Relaxed point defects in BaBiNO5 (Cm)

Each is one defect in a periodic cell, named by the atoms that it adds and removes. Nearby atoms may have rearranged, and its site needn't be the most stable one. Unless it was free, the lattice is the bulk crystal's, which may come from another functional.

Si in place of one N atom (Ba8Bi8N7O40Si, charge -1), loosely relaxed in r2SCAN:
64
Lattice="2.8875 7.7178 6.0304 2.8875 -7.7178 6.0304 11.4822 0 0.0962" pbc="T T T"
N 8.79 -0.036 0.193
O 4.342 -0.03 0.844
O 9.827 0.045 0.908
O 11.815 -1.129 2.712
O 11.85 1.062 2.674
O 6.267 -1.081 2.766
O 6.244 1.109 2.77
Bi 2.861 -2.839 2.913
Bi 2.865 2.829 2.93
Bi 8.632 -2.868 3.039
Bi 8.621 2.88 3.034
N 11.572 -0.019 3.248
N 5.917 0.009 3.276
O 4.308 -3.732 4.319
O 4.306 3.731 4.324
O 10.064 -3.882 4.392
O 12.936 -3.857 4.367
O 7.204 -3.821 4.394
O 5.232 0 4.353
O 11.047 0.007 4.407
O 12.924 3.811 4.386
O 7.205 3.856 4.384
O 10.056 3.892 4.39
O 5.418 -6.288 5.515
O 5.304 6.387 5.478
O 11.104 -6.703 5.832
O 8.282 -1.03 5.802
Ba 2.906 -5.369 5.949
O 14.109 -1.165 5.945
O 8.396 1.161 5.851
Ba 2.872 5.363 5.934
O 11.238 6.543 5.898
Ba 5.722 -2.328 6.039
O 13.976 1.027 5.982
Ba 5.735 2.328 6.021
Ba 8.545 -5.419 6.084
Ba 11.456 -2.369 6.058
Ba 11.435 2.362 6.085
Ba 8.565 5.4 6.12
N 3.065 -0.043 6.221
N 8.837 0.03 6.195
O 4.11 0.007 6.933
O 9.862 -0.038 6.929
O 4.313 -3.868 7.648
O 4.3 3.842 7.64
O 10.064 -3.871 7.738
O 7.177 -3.845 7.692
O 12.945 -3.823 7.73
O 7.173 3.816 7.692
O 12.938 3.833 7.732
O 10.064 3.892 7.753
O 12.114 -0.826 8.476
O 6.131 -1.153 8.722
O 6.217 1.035 8.656
O 11.707 1.294 8.836
Bi 8.603 -2.876 9.117
Bi 14.39 -2.87 9.086
Bi 14.364 2.843 9.071
Bi 8.624 2.871 9.128
N 5.861 -0.03 9.22
N 11.581 0.084 9.157
O 10.923 -0.21 10.205
O 5.225 0.025 10.318
Si 8.856 0.017 11.966

Si in place of one N atom (Ba8Bi8N7O40Si, atomic moments summing to 0.9 μB), loosely relaxed in r2SCAN:
64
Lattice="2.8875 7.7178 6.0304 2.8875 -7.7178 6.0304 11.4822 0 0.0962" pbc="T T T"
N 8.788 -0.127 0.189
O 4.562 0.077 0.272
O 9.804 0.105 0.902
O 11.903 0.968 2.641
O 6.155 -1.089 2.727
O 11.776 -1.218 2.762
O 6.162 1.103 2.782
Bi 2.833 -2.84 2.984
Bi 8.702 -2.821 3.035
Bi 2.883 2.77 2.992
Bi 8.637 2.869 3.066
N 11.579 -0.075 3.255
N 5.833 -0.005 3.272
O 12.974 -3.896 4.417
O 10.111 -3.8 4.394
O 4.324 -3.681 4.401
O 7.238 -3.704 4.437
O 5.174 -0.028 4.364
O 11.054 0.012 4.41
O 4.306 3.677 4.393
O 7.215 3.841 4.439
O 12.946 3.808 4.405
O 10.074 3.902 4.4
O 5.347 6.416 5.272
O 11.002 -6.895 5.745
O 8.173 -0.818 5.776
O 8.523 1.341 5.93
Ba 2.933 5.398 5.939
Ba 2.976 -5.415 5.986
O 13.916 0.954 6.042
Ba 5.778 2.285 6.048
O 11.354 6.389 5.98
Ba 11.526 -2.349 6.108
O 14.173 -1.225 6.085
Ba 11.456 2.368 6.073
Ba 8.609 5.382 6.124
Ba 8.649 -5.312 6.153
Ba 5.742 -2.265 6.156
N 8.849 0.15 6.204
N 3.071 -0.064 6.311
O 9.88 -0.056 6.903
O 4.119 0.067 7.006
O 4.35 -3.926 7.677
O 7.159 -3.891 7.744
O 4.327 3.84 7.682
O 12.985 -3.86 7.751
O 10.136 -3.819 7.779
O 7.185 3.828 7.776
O 12.956 3.819 7.751
O 10.115 3.879 7.794
O 12.018 -0.552 8.586
O 6.312 0.979 8.623
O 6.141 -1.199 8.789
Bi 14.425 -2.893 9.087
Bi 14.387 2.843 9.1
Bi 8.594 -2.895 9.188
N 5.915 -0.043 9.235
N 11.19 0.102 9.233
Bi 8.661 3.022 9.244
O 11.246 1.338 9.366
O 10.199 -0.555 9.786
O 5.278 0.078 10.324
O 8.444 1.4 10.931
Si 9.145 -0.005 11.289
